Relaxed surfaces of MnCdBa2O4 (P3121)

Miller indices refer to the conventional cell with roughly a = 6.0 Å, c = 14.2 Å. A slab's termination, or an adsorbate's site, needn't be the most stable one. Unless it was free, the lattice is the bulk crystal's, which may come from another functional.

A (10-11) slab (24 Ba, 12 Cd, 12 Mn and 48 O atoms), relaxed in r2SCAN+U with the first 51 atoms held:
96
Lattice="6.0436 0 0 -3.0218 15.0522 0 0 0 35.1412" pbc="T T F"
Cd 1.837 5.51 12.519
Cd 5.391 0.385 12.807
Cd -1.185 10.313 13.095
O 0.743 11.053 13.604
O 0.833 1.712 13.829
Ba 5.123 3.69 14.015
O -1.497 8.28 13.979
Ba 1.957 8.725 13.968
Ba -1.036 13.69 14.109
O 1.595 14.003 14.173
O 0.683 5.783 14.284
O 3.686 11.452 14.625
Mn 1.847 12.12 14.989
Mn -0.673 7.002 15.261
Mn 1.847 1.883 15.533
O 3.686 2.551 15.897
O 0.683 8.22 16.238
O 1.595 0 16.349
Ba 5.007 0.313 16.413
O 4.546 5.723 16.543
Ba -0.921 10.313 16.507
Ba 1.957 5.278 16.554
O 0.833 12.291 16.692
O 0.743 2.95 16.918
Cd 4.859 3.69 17.427
Cd -0.652 13.618 17.715
Cd 1.837 8.493 18.003
O 3.765 9.233 18.511
O 0.833 14.945 18.737
Ba 2.101 1.87 18.922
O 1.525 6.46 18.886
Ba -1.065 6.905 18.876
Ba 1.986 11.87 19.016
O -1.426 12.183 19.08
O 3.705 3.963 19.192
O 0.664 9.632 19.532
Mn -1.175 10.3 19.897
Mn 2.349 5.182 20.168
Mn 4.869 0.063 20.44
O 0.664 0.731 20.804
O 3.705 6.4 21.145
O 1.595 13.232 21.256
Ba -1.036 13.545 21.32
Ba 2.101 8.493 21.414
Ba 4.979 3.458 21.461
O 1.525 3.903 21.45
O 3.855 10.471 21.6
O 3.765 1.13 21.826
Cd 1.837 1.87 22.334
Cd 2.369 11.798 22.622
Cd -1.185 6.674 22.91
Cd 1.904 2.399 7.904
Cd 1.731 12.125 8.546
Ba -1.29 10.13 9.028
O -2.282 12.478 8.96
Ba 4.839 0.723 9.153
O 3.544 3.278 9.186
Ba 2.311 5.574 9.248
O 1.454 0.748 9.251
O 3.642 7.704 9.422
O 1.19 10.247 9.411
O 0.694 13.582 9.745
Mn -1.286 13.93 9.926
Mn 2.233 8.826 10.366
Mn 4.872 3.718 10.595
O 0.653 4.411 10.938
O 3.634 9.996 11.388
O 4.681 1.864 11.465
Ba 1.976 2.12 11.454
Ba -1.09 7.155 11.631
O 1.478 7.523 11.655
Ba 2.135 12.158 11.663
O -2.127 14.152 11.751
O 3.753 4.822 11.904
O 0.764 7.33 23.439
O 4.466 4.63 23.737
O -2.158 13.169 23.74
Ba 5.168 0.11 23.761
Ba 1.91 5.025 23.8
O 1.625 10.325 23.947
O 0.587 2.241 24.016
Ba -1.073 10.03 24.032
O 3.729 7.755 24.492
Mn 1.886 8.42 24.768
Mn 5.204 3.398 25.079
Mn -1.479 13.238 25.525
O 4.187 1.889 25.961
O 0.568 4.477 26.041
O -1.732 11.506 25.994
O 0.378 13.502 26.058
Ba -0.669 6.75 26.246
O -2.409 14.815 26.211
O 0.679 8.789 26.259
Ba 1.686 2.079 26.358
Ba 1.599 11.216 26.383
Cd 1.597 15.03 26.839

A (0001) slab (12 Ba, 6 Cd, 6 Mn and 24 O atoms), relaxed in r2SCAN+U:
48
Lattice="6.0436 0 0 0 10.4678 0 0 0 29.9129" pbc="T T F"
Cd 5.18 5.089 7.707
Ba 5.144 1.419 9.134
Ba 2.118 6.582 9.254
O 4.817 6.709 9.309
O 1.664 1.549 9.407
Mn 1.934 2.988 10.51
Mn 4.981 8.2 10.461
O 3.823 2.861 10.693
O 0.809 8.137 10.681
O 4.7 10.017 10.716
O 1.727 4.832 10.883
Ba 2.027 10.33 11.427
Ba 5.019 5.039 11.522
O 3.65 7.536 11.705
O 0.635 2.362 11.816
Cd 4.709 1.866 12.508
Cd 1.677 7.137 12.517
O 3.473 0.614 13.638
O 0.396 5.911 13.657
Ba 1.695 3.499 13.906
Ba 4.725 8.694 13.897
O 4.338 3.635 14.001
O 1.327 8.864 14.013
Mn 2.024 0 14.956
Mn 5.011 5.234 14.956
O 1.327 1.604 15.9
O 4.338 6.833 15.912
Ba 4.725 1.774 16.016
Ba 1.695 6.969 16.006
O 0.396 4.557 16.256
O 3.473 9.854 16.275
Cd 1.677 3.331 17.396
Cd 4.709 8.601 17.405
O 0.635 8.106 18.097
O 3.65 2.932 18.208
Ba 5.019 5.429 18.391
Ba 2.027 0.138 18.486
O 1.727 5.636 19.03
O 4.7 0.451 19.197
O 0.809 2.331 19.232
O 3.823 7.607 19.22
Mn 1.934 7.48 19.403
Mn 4.981 2.268 19.452
O 1.664 8.919 20.506
O 4.817 3.758 20.604
Ba 2.118 3.886 20.659
Ba 5.144 9.049 20.779
Cd 5.18 5.379 22.206

A (10-11) slab (24 Ba, 12 Cd, 12 Mn and 48 O atoms, net moment 2 μB), relaxed in r2SCAN+U with the first 50 atoms held:
96
Lattice="6.0436 0 0 -3.0218 15.0522 0 0 0 34.921" pbc="T T F"
Cd 1.837 8.493 12.299
O 3.765 9.233 12.807
O 0.833 14.945 13.033
Ba 2.101 1.87 13.219
O 1.525 6.46 13.182
Ba -1.065 6.905 13.172
Ba 1.986 11.87 13.313
O -1.426 12.183 13.377
O 3.705 3.963 13.488
O 0.664 9.632 13.829
Mn -1.175 10.3 14.193
Mn 2.349 5.182 14.465
Mn 4.869 0.063 14.736
O 0.664 0.731 15.1
O 3.705 6.4 15.441
O 1.595 13.232 15.552
Ba -1.036 13.545 15.617
O 1.525 3.903 15.747
Ba 2.101 8.493 15.71
Ba 4.979 3.458 15.757
O 3.855 10.471 15.896
O 3.765 1.13 16.122
Cd 1.837 1.87 16.63
Cd 2.369 11.798 16.918
Cd -1.185 6.674 17.206
O 0.743 7.413 17.715
O -2.188 13.125 17.94
Ba 5.123 0.05 18.126
O 4.546 4.64 18.09
Ba 1.957 5.085 18.079
Ba -1.036 10.05 18.22
O 1.595 10.363 18.284
O 0.683 2.143 18.395
O 3.686 7.812 18.736
Mn 1.847 8.48 19.1
Mn -0.673 3.362 19.372
Mn -1.175 13.296 19.644
O 0.664 13.964 20.008
O 0.683 4.58 20.349
O -1.426 11.412 20.46
Ba 1.986 11.725 20.524
Ba -0.921 6.673 20.618
Ba 1.957 1.638 20.665
O 4.546 2.083 20.654
O 0.833 8.651 20.803
O -2.279 14.363 21.029
Cd 4.859 0.05 21.537
Cd -0.652 9.978 21.826
Cd 1.837 4.854 22.114
O 3.765 5.593 22.622
Ba 1.734 8.443 8.43
Ba -1.44 14.068 8.382
O 0.675 1.494 8.454
Ba -0.645 3.57 8.609
O 1.238 13.733 8.634
O 0.502 6.035 8.731
O 0.699 10.732 8.713
Mn 1.542 12.155 9.372
O 3.75 7.961 9.702
O 3.314 12.295 9.673
Mn 1.961 1.924 9.846
Mn -0.783 6.902 9.768
O 3.795 2.488 10.275
Ba 5.019 0.195 10.636
O 0.482 8.128 10.626
O 1.692 0.108 10.744
Ba -1.145 10.31 10.664
Ba 2.054 5.391 10.844
O 4.649 5.47 10.797
O 0.771 12.238 10.993
O 0.839 3.09 11.132
Cd 4.964 3.542 11.878
Cd -0.721 13.619 12.018
O 0.894 11.279 22.869
O 1.491 2.848 23.014
Ba 4.956 3.239 22.976
Ba -0.897 13.265 22.972
Ba 1.967 8.244 23.172
O -1.357 8.507 23.181
O 3.66 0.402 23.261
O 0.614 5.95 23.659
Mn -1.212 6.636 24.03
Mn 2.247 1.539 24.31
Mn 1.74 11.462 24.691
O -2.328 11.823 24.883
O 1.227 0.032 25.14
O 3.659 2.674 25.298
Ba 2.17 4.846 25.41
O 3.471 7.084 25.402
O 1.423 9.601 25.37
Ba -1.212 9.624 25.488
Ba 4.807 0.111 25.564
O 0.758 12.885 25.706
Cd -1.267 13.24 26.103
Cd 5.206 3.472 26.819
Cd 1.909 8.01 26.764

A (10-12) slab (36 Ba, 18 Cd, 18 Mn and 72 O atoms), relaxed in r2SCAN+U with the first 52 atoms held:
144
Lattice="12.0872 0 0 0 17.5713 0 0 0 29.9111" pbc="T T F"
Ba 2.101 16.06 12.834
Ba 8.145 16.06 12.834
Ba 5.123 7.271 12.873
Ba 11.167 7.271 12.873
O 0.833 9.118 13.604
O 6.877 9.118 13.604
O 3.705 0.424 13.677
O 9.749 0.424 13.677
Cd 1.837 5.106 13.801
Cd 7.881 5.106 13.801
Mn 4.869 13.902 13.787
Mn 10.913 13.902 13.787
O 4.617 11.865 14.045
O 10.661 11.865 14.045
O 1.525 2.906 14.081
O 7.568 2.906 14.081
Ba 4.979 3.337 14.195
Ba 11.022 3.337 14.195
Ba 1.986 12.148 14.194
Ba 8.029 12.148 14.194
O 0.664 14.441 14.323
O 6.707 14.441 14.323
O 3.765 5.674 14.496
O 9.809 5.674 14.496
Mn 2.349 1.321 14.956
Mn 8.393 1.321 14.956
Cd 5.391 10.106 14.956
Cd 11.435 10.106 14.956
O 3.765 14.539 15.415
O 9.809 14.539 15.415
O 0.664 5.772 15.588
O 6.707 5.772 15.588
Ba 1.986 8.065 15.717
Ba 8.029 8.065 15.717
Ba 4.979 16.876 15.716
Ba 11.022 16.876 15.716
O 1.525 17.307 15.83
O 7.568 17.307 15.83
O 4.617 8.348 15.866
O 10.661 8.348 15.866
Mn 4.869 6.311 16.124
Mn 10.913 6.311 16.124
Cd 1.837 15.107 16.11
Cd 7.881 15.107 16.11
O 3.705 2.218 16.234
O 9.749 2.218 16.234
O 0.833 11.095 16.308
O 6.877 11.095 16.308
Ba 5.123 12.942 17.038
Ba 11.167 12.942 17.038
Ba 2.101 4.152 17.077
Ba 8.145 4.152 17.077
O 0.225 17.325 8.445
O 6.269 17.325 8.445
Ba 5.093 1.778 8.691
Ba 11.137 1.778 8.691
O 0.588 3.667 9.527
O 6.631 3.667 9.527
Mn 1.754 17.132 9.599
Mn 7.798 17.132 9.599
Ba 1.717 6.076 9.839
Ba 7.761 6.076 9.839
Ba 5.019 15.586 9.798
Ba 11.062 15.586 9.798
Cd 4.746 8.107 9.857
Cd 10.79 8.107 9.857
O 3.571 0.136 10.124
O 9.614 0.136 10.124
O 1.596 15.142 10.116
O 7.639 15.142 10.116
O 4.206 6.074 10.205
O 10.249 6.074 10.205
O 0.711 8.405 10.409
O 6.755 8.405 10.409
Mn 5.25 4.458 10.764
Mn 11.293 4.458 10.764
Cd 2.064 13.317 10.865
Cd 8.107 13.317 10.864
O 0.721 0.101 11.385
O 6.765 0.101 11.385
Ba 1.878 2.457 11.5
Ba 7.921 2.457 11.5
O 3.719 9.116 11.479
O 9.762 9.116 11.479
O 4.445 2.887 11.642
O 10.489 2.887 11.642
Ba 4.946 11.324 11.592
Ba 10.989 11.324 11.592
O 1.563 11.487 11.673
O 7.607 11.487 11.673
Mn 1.769 9.403 11.791
Mn 7.812 9.403 11.791
Cd 4.813 0.713 11.911
Cd 10.857 0.713 11.911
O 3.976 13.949 11.944
O 10.02 13.949 11.944
O 0.621 5.307 12.059
O 6.665 5.307 12.059
O 0.621 14.908 17.851
O 6.664 14.908 17.851
Cd 4.815 1.935 18
Cd 10.859 1.935 18
O 3.977 6.265 17.97
O 10.021 6.265 17.97
Mn 1.771 10.811 18.116
Mn 7.814 10.811 18.116
O 1.565 8.728 18.237
O 7.609 8.728 18.237
Ba 4.947 8.892 18.319
Ba 10.991 8.892 18.319
O 4.449 17.331 18.274
O 10.493 17.331 18.274
Ba 1.88 0.184 18.411
Ba 7.924 0.184 18.411
O 3.717 11.099 18.433
O 9.76 11.099 18.433
O 0.725 2.538 18.525
O 6.769 2.538 18.525
Cd 2.064 6.897 19.046
Cd 8.108 6.897 19.046
Mn 5.25 15.757 19.145
Mn 11.293 15.757 19.145
O 0.705 11.809 19.487
O 6.749 11.809 19.487
O 4.208 14.143 19.703
O 10.252 14.143 19.703
O 3.573 2.51 19.787
O 9.617 2.51 19.787
O 1.591 5.074 19.797
O 7.635 5.074 19.797
Ba 5.018 4.631 20.12
Ba 11.062 4.631 20.12
Cd 4.744 12.107 20.06
Cd 10.788 12.107 20.06
Ba 1.716 14.133 20.07
Ba 7.76 14.133 20.07
Mn 1.755 3.084 20.308
Mn 7.799 3.084 20.308
O 0.59 16.544 20.384
O 6.633 16.544 20.384
Ba 5.095 0.863 21.216
Ba 11.139 0.863 21.216
O 0.228 2.887 21.466
O 6.272 2.887 21.466

A (10-14) slab (48 Ba, 24 Cd, 24 Mn and 96 O atoms), relaxed in r2SCAN+U:
192
Lattice="12.0872 0 0 -6.0436 25.2483 0 0 0 27.4201" pbc="T T F"
O 0.179 0.907 8.344
O 6.223 0.907 8.344
O 0.239 13.557 8.502
O 6.282 13.556 8.502
O -2.112 17.658 8.543
O 3.932 17.658 8.543
O 3.893 5.011 8.821
O 9.937 5.011 8.821
Ba -1.073 11.534 9.035
Ba 4.97 11.534 9.035
Ba -1.016 24.1 9.069
Ba 5.028 24.1 9.069
Ba -1.08 15.44 9.316
Ba 4.964 15.44 9.315
Ba 5.035 2.788 9.381
Ba 11.079 2.788 9.381
Mn 2.122 5.145 9.384
Mn 8.165 5.144 9.384
Cd -3.934 17.737 9.369
Cd 2.11 17.736 9.369
Cd 1.786 0.505 9.547
Cd 7.83 0.505 9.547
Ba -0.984 7.038 9.478
Ba 5.06 7.038 9.478
O 1.442 11.057 9.547
O 7.485 11.057 9.547
Ba -0.97 19.603 9.497
Ba 5.073 19.603 9.498
Cd 2.091 9.139 9.558
Cd 8.135 9.139 9.557
Mn 1.719 13.11 9.609
Mn 7.762 13.109 9.609
Mn -3.92 21.755 9.575
Mn 2.123 21.755 9.575
O 1.699 7.116 9.682
O 7.743 7.116 9.682
O -4.662 23.473 9.667
O 1.382 23.473 9.667
O -4.388 19.92 9.772
O 1.656 19.92 9.772
O -2.471 13.31 10.272
O 3.573 13.31 10.272
O 3.699 0.624 10.422
O 9.743 0.624 10.422
O 0.808 4.371 10.541
O 6.851 4.371 10.541
O -2.156 22.033 10.539
O 3.888 22.033 10.539
O -2.005 9.454 10.637
O 4.038 9.454 10.637
O 0.581 17.106 10.591
O 6.625 17.106 10.591
O 0.846 13.221 11.562
O 6.89 13.221 11.561
O 0.746 0.586 11.685
O 6.789 0.586 11.685
O -1.351 6.825 11.993
O 4.692 6.824 11.993
O -1.435 19.279 12.017
O 4.609 19.279 12.018
Mn 4.888 0.862 12.094
Mn 10.931 0.862 12.094
Cd -1.178 13.505 12.057
Cd 4.866 13.505 12.057
Cd -0.658 4.834 12.194
Cd 5.386 4.834 12.194
Mn -0.666 17.463 12.21
Mn 5.378 17.463 12.21
Mn -1.112 8.841 12.325
Mn 4.931 8.841 12.325
Ba 2.182 11.187 12.275
Ba 8.226 11.187 12.275
Cd -1.113 21.475 12.325
Cd 4.931 21.475 12.325
Ba -3.873 23.821 12.27
Ba 2.171 23.821 12.27
Ba 1.978 2.708 12.35
Ba 8.022 2.708 12.35
O 4.608 2.882 12.419
O 10.651 2.882 12.419
Ba 2.066 7.038 12.372
Ba 8.11 7.038 12.372
Ba 1.937 15.371 12.357
Ba 7.981 15.37 12.357
O -1.507 15.691 12.446
O 4.537 15.691 12.447
Ba -3.992 19.645 12.386
Ba 2.051 19.645 12.386
O 0.648 9.136 13.212
O 6.691 9.136 13.212
O 0.711 21.743 13.402
O 6.754 21.743 13.402
O 3.894 0.141 13.661
O 9.938 0.141 13.661
O 0.743 17.825 13.658
O 6.786 17.825 13.658
O 0.871 5.262 13.76
O 6.915 5.262 13.76
O -2.28 12.827 13.764
O 3.764 12.827 13.764
O 3.734 8.913 14.017
O 9.777 8.913 14.017
O -2.376 21.514 14.206
O 3.667 21.514 14.206
O 1.587 2.52 14.999
O 7.631 2.521 14.999
Ba -0.971 11.007 15.034
Ba 5.073 11.007 15.034
O 1.514 14.96 14.97
O 7.558 14.96 14.97
Ba -0.956 23.611 15.046
Ba 5.088 23.611 15.046
Ba 5.001 2.694 15.07
Ba 11.044 2.695 15.07
Ba -0.851 6.832 15.148
Ba 5.193 6.832 15.148
Cd 1.91 9.176 15.093
Cd 7.953 9.176 15.093
Ba -1.084 15.28 15.061
Ba 4.959 15.28 15.061
Ba -0.841 19.465 15.144
Ba 5.203 19.464 15.144
Mn -4.136 21.812 15.094
Mn 1.908 21.812 15.094
Cd 2.366 0.569 15.228
Cd 8.41 0.569 15.228
Mn 2.355 13.188 15.211
Mn 8.398 13.188 15.211
Mn 1.867 4.542 15.325
Mn 7.911 4.542 15.325
O 1.587 11.371 15.402
O 7.631 11.371 15.402
Cd 1.844 17.145 15.364
Cd 7.888 17.145 15.364
O -4.374 23.827 15.431
O 1.67 23.827 15.431
O 3.768 4.818 15.733
O 9.812 4.818 15.733
O -2.175 17.429 15.857
O 3.869 17.429 15.857
O -2.442 13.544 16.831
O 3.602 13.544 16.831
O -5.032 21.194 16.78
O 1.012 21.194 16.78
O 3.83 1.038 16.881
O 9.874 1.038 16.88
O 0.864 8.615 16.876
O 6.908 8.615 16.876
O 0.679 4.778 16.998
O 6.722 4.778 16.998
O 6.596 17.339 17.15
O 0.552 17.34 17.15
O -1.366 10.73 17.647
O 4.677 10.73 17.647
O -1.324 23.534 17.736
O 4.719 23.534 17.736
O -1.639 7.178 17.754
O 4.405 7.179 17.753
Mn -0.897 8.897 17.845
Mn 5.146 8.897 17.845
Mn -1.304 17.545 17.809
Mn 4.74 17.544 17.809
Cd 4.808 4.9 17.872
Cd 10.852 4.9 17.872
Ba 2.052 11.05 17.921
Ba 8.096 11.05 17.921
O -1.586 19.596 17.873
O 4.458 19.595 17.873
Cd -0.933 21.512 17.861
Cd 5.111 21.512 17.861
Ba -4.007 23.611 17.944
Ba 2.036 23.611 17.944
Mn 5.143 0.257 18.035
Mn 11.186 0.257 18.035
Ba 2.012 2.615 18.041
Ba 8.056 2.615 18.041
Cd -0.912 12.914 18.051
Cd 5.131 12.914 18.051
Ba 1.942 15.212 18.107
Ba 7.987 15.212 18.107
Ba 2.007 6.551 18.349
Ba 8.05 6.551 18.349
Ba -4.098 19.117 18.388
Ba 1.946 19.117 18.388
O 0.871 0.39 18.599
O 6.914 0.39 18.599
O 0.91 12.994 18.878
O 6.953 12.994 18.878
O -2.782 17.096 18.918
O 3.261 17.096 18.918
O 3.202 4.496 19.075
O 9.246 4.496 19.075
